Relaxed surfaces of Ba4As3 (I-43d)

Miller indices refer to the conventional cell with roughly a = 10.0 Å. A slab's termination, or an adsorbate's site, needn't be the most stable one. Unless it was free, the lattice is the bulk crystal's, which may come from another functional.

A (100) slab with AsBa4 beyond the crystal's formula (13 As and 20 Ba atoms, net moment 1 μB), relaxed in r2SCAN+rVV10:
33
Lattice="9.9128 0 0 0 9.9128 0 0 0 26.7791" pbc="T T F"
Ba 7.015 1.304 7.82
Ba 2.898 3.652 7.82
As 0 2.478 8.563
Ba 9.286 5.589 9.095
Ba 0.627 9.281 9.095
As 2.497 6.367 9.494
As 7.416 8.503 9.494
As 4.956 2.478 10.127
Ba 5.621 5.711 10.487
Ba 4.292 9.158 10.487
Ba 8.049 1.921 11.471
Ba 1.864 3.035 11.471
As 8.672 5.017 12.18
As 1.241 9.852 12.18
Ba 1.811 6.67 12.678
Ba 8.101 8.2 12.678
As 4.956 7.435 13.39
Ba 4.191 0.667 14.101
Ba 5.722 4.29 14.101
As 7.374 1.237 14.599
As 2.539 3.719 14.599
Ba 0.557 0.614 15.308
Ba 9.356 4.342 15.308
Ba 3.233 6.77 16.292
Ba 6.68 8.099 16.292
As 0 7.435 16.652
As 6.024 4.975 17.285
As 3.889 9.894 17.285
Ba 6.802 1.852 17.685
Ba 3.11 3.105 17.685
As 0 2.478 18.216
Ba 8.739 5.376 18.959
Ba 1.174 9.493 18.959

A (100) slab with Ba2 beyond the crystal's formula (12 As and 18 Ba atoms), relaxed in r2SCAN+rVV10:
30
Lattice="9.9128 0 0 0 9.9128 0 0 0 27.1247" pbc="T T F"
Ba 4.98 2.17 8.437
As 7.722 1.08 8.722
Ba 0.711 0.201 9.338
Ba 8.765 4.104 9.437
As 0.018 7.113 10.133
Ba 6.883 8.027 10.222
As 5.749 4.704 10.53
Ba 3.122 6.875 10.472
As 3.826 0.143 10.751
Ba 6.827 1.624 11.831
Ba 3.217 3.152 11.975
As 0.043 2.483 12.255
Ba 9.313 5.626 13.037
Ba 0.63 9.21 13.038
As 2.478 6.29 13.562
As 7.435 8.531 13.562
Ba 5.556 5.626 14.088
Ba 4.326 9.21 14.087
As 4.913 2.483 14.87
Ba 1.739 3.152 15.15
Ba 8.042 1.624 15.294
As 1.13 0.143 16.374
As 9.121 4.704 16.595
Ba 1.835 6.875 16.653
Ba 7.986 8.027 16.903
As 4.938 7.113 16.992
Ba 6.105 4.104 17.688
Ba 4.246 0.201 17.786
As 7.147 1.08 18.403
Ba 9.889 2.17 18.687

A (100) slab with Ba6 beyond the crystal's formula (24 As and 38 Ba atoms, net moment 3.8 μB), relaxed in r2SCAN+rVV10:
62
Lattice="9.9128 0 0 0 19.8256 0 0 0 27.1247" pbc="T T F"
Ba 4.212 14.286 8.002
Ba 0.641 15.392 7.99
Ba 2.443 4.924 8.494
As 1.611 12.449 8.517
As 3.246 17.21 8.555
Ba 4.31 0.49 9.253
Ba 0.515 9.371 9.269
Ba 4.31 10.637 9.522
Ba 0.55 19.033 9.527
As 7.342 0.013 10.068
As 7.418 9.864 10.165
Ba 7.86 3.072 10.304
Ba 6.952 6.802 10.424
Ba 6.564 16.785 10.461
As 4.672 3.965 10.588
As 0.234 5.957 10.581
Ba 8.15 12.915 10.562
As 9.686 16.019 10.928
As 5.037 13.633 10.953
Ba 1.845 13.11 11.662
Ba 2.996 16.648 11.778
Ba 3.206 6.745 11.895
Ba 1.675 3.132 11.988
As 2.368 19.817 12.222
As 2.452 9.91 12.256
Ba 5.528 0.622 12.947
Ba 9.22 9.267 13.039
Ba 9.07 19.183 12.987
Ba 5.652 10.592 13.054
As 8.555 2.551 13.418
As 6.283 7.435 13.562
As 6.025 17.347 13.562
As 8.555 12.318 13.707
Ba 5.652 4.277 14.071
Ba 9.22 5.602 14.086
Ba 9.07 15.512 14.138
Ba 5.528 14.247 14.177
As 2.452 4.959 14.869
As 2.368 14.878 14.903
Ba 1.675 11.738 15.136
Ba 3.206 8.125 15.23
Ba 2.996 18.047 15.346
Ba 1.845 1.759 15.462
As 5.037 1.236 16.172
As 9.686 18.676 16.196
As 0.234 8.912 16.544
As 4.672 10.904 16.537
Ba 8.15 1.954 16.563
Ba 6.952 8.067 16.701
Ba 6.564 17.91 16.664
Ba 7.86 11.797 16.821
As 7.418 5.006 16.959
As 7.342 14.857 17.056
Ba 4.31 4.232 17.603
Ba 0.55 15.662 17.598
Ba 0.515 5.498 17.855
Ba 4.31 14.379 17.872
As 1.611 2.42 18.608
Ba 2.443 9.945 18.63
As 3.246 17.485 18.57
Ba 4.212 0.583 19.123
Ba 0.641 19.303 19.134

A (100) slab (18 As and 24 Ba atoms), relaxed in r2SCAN+rVV10:
42
Lattice="9.9128 0 0 0 9.9128 0 0 0 30.6692" pbc="T T F"
Ba 2.743 5.969 8.015
Ba 8.097 8.795 8.633
As 5.32 7.355 9.15
As 1.223 8.173 9.524
Ba 4.178 0.483 9.704
Ba 5.665 4.247 9.919
As 2.51 3.657 10.182
As 7.409 1.514 10.252
Ba 9.292 4.4 11.113
Ba 0.7 0.997 11.239
As 9.73 7.688 11.477
Ba 3.038 6.901 12.021
Ba 6.626 8.208 12.219
As 3.708 0.109 12.822
As 6.266 5.055 12.882
Ba 6.779 1.881 13.528
Ba 3.232 3.319 13.548
As 0.031 2.653 14.052
Ba 9.225 5.77 14.725
Ba 0.703 9.373 14.718
As 2.478 6.354 15.335
As 7.435 8.796 15.335
Ba 5.645 5.77 15.944
Ba 4.254 9.373 15.951
As 4.925 2.653 16.617
Ba 8.09 1.881 17.141
Ba 1.725 3.319 17.121
As 1.248 0.109 17.848
As 8.603 5.055 17.787
Ba 8.243 8.208 18.45
Ba 1.918 6.901 18.648
As 5.139 7.688 19.192
Ba 4.256 0.997 19.43
Ba 5.578 4.4 19.556
As 7.46 1.514 20.418
As 2.447 3.657 20.487
Ba 9.204 4.247 20.75
Ba 0.778 0.483 20.965
As 3.734 8.173 21.145
As 9.55 7.355 21.519
Ba 6.772 8.795 22.036
Ba 2.213 5.969 22.654

A (100) slab (18 As and 24 Ba atoms, net moment 4 μB), relaxed in r2SCAN+rVV10 with the first 17 atoms held:
42
Lattice="9.9128 0 0 0 9.9128 0 0 0 30.1361" pbc="T T F"
Ba 0.706 0.706 12.323
Ba 9.207 4.25 12.323
As 0 7.435 12.856
Ba 3.184 6.729 13.39
Ba 6.729 8.141 13.39
As 3.717 0 14.096
As 6.196 4.956 14.096
Ba 6.729 1.772 14.801
Ba 3.184 3.184 14.801
As 0 2.478 15.335
Ba 9.207 5.662 15.868
Ba 0.706 9.207 15.868
As 2.478 6.196 16.574
As 7.435 8.674 16.574
Ba 5.662 5.662 17.28
Ba 4.25 9.207 17.28
As 4.956 2.478 17.813
As 4.956 2.478 8.203
Ba 8.058 1.996 8.411
Ba 1.855 2.961 8.411
As 0.739 0.041 9.123
As 9.174 4.915 9.123
Ba 1.835 6.895 9.861
Ba 8.077 7.974 9.861
As 4.956 7.435 10.627
Ba 4.262 0.604 10.817
Ba 5.651 4.353 10.817
As 7.463 1.223 11.473
As 2.45 3.733 11.473
Ba 8.135 1.913 18.341
Ba 1.778 3.043 18.341
As 8.707 5.111 19.168
As 1.206 9.758 19.168
Ba 1.904 6.621 19.681
Ba 8.009 8.249 19.681
As 4.956 7.435 20.109
Ba 4.477 0.679 20.813
Ba 5.435 4.278 20.813
As 7.571 1.633 21.551
As 2.342 3.323 21.551
Ba 0.618 0.696 22.096
Ba 9.295 4.26 22.096

A (310) slab (24 As and 32 Ba atoms, net moment 1.5 μB), relaxed in r2SCAN+rVV10 with the first 16 atoms held:
56
Lattice="9.9128 0 0 -4.9564 15.6735 0 0 0 28.3388" pbc="T T F"
Ba -1.772 14.781 12.657
As 3.717 10.188 12.994
Ba 8.141 5.595 13.331
As 2.478 1.959 14.169
As 4.956 5.878 14.169
Ba 0.706 11.646 14.224
Ba 9.207 1.121 14.452
Ba 6.729 8.958 14.452
As 1.239 14.89 14.561
Ba 1.772 5.149 14.671
Ba 4.25 12.985 14.671
Ba 5.662 2.46 14.898
As 0 8.229 14.953
As -2.478 12.147 14.953
Ba 3.184 8.511 15.791
As -1.239 3.918 16.129
Ba 5.382 8.668 7.91
As 2.41 14.887 8.232
Ba 2.198 5.74 8.277
As -3.409 11.731 8.275
Ba -0.634 13.818 8.33
Ba 5.969 2.167 8.478
As 5.208 5.378 8.636
Ba -0.713 9.947 8.733
Ba -4.345 14.762 8.673
As 2.368 8.827 8.814
As 3.366 0.845 9.734
Ba 8.172 5.43 9.693
Ba 3.139 11.805 9.998
As -2.418 8.238 10.955
As 0.013 12.164 11.011
Ba 0.724 2.127 11.256
As 1.261 5.368 11.334
Ba 4.337 7.43 11.378
Ba 1.861 15.227 11.407
Ba -3.199 11.409 11.505
As 7.408 2.801 11.619
Ba 4.206 3.636 11.567
Ba 0.794 8.648 11.835
As 4.978 14.418 11.861
Ba -1.846 15.352 16.37
As -1.041 12.402 16.882
Ba 5.514 5.368 17.299
As 4.877 15.4 17.456
Ba 1.82 2.732 17.643
Ba -0.869 6.541 17.553
As 2.771 11.142 17.649
Ba 1.718 14.213 17.656
As 6.445 8.566 17.824
As 4.951 1.9 18.017
Ba 5.853 11.999 17.974
As 2.439 6.145 18.089
Ba -0.135 9.758 18.058
Ba 7.973 2.1 18.64
Ba 3.872 8.745 19.643
As 1.192 7.011 19.916
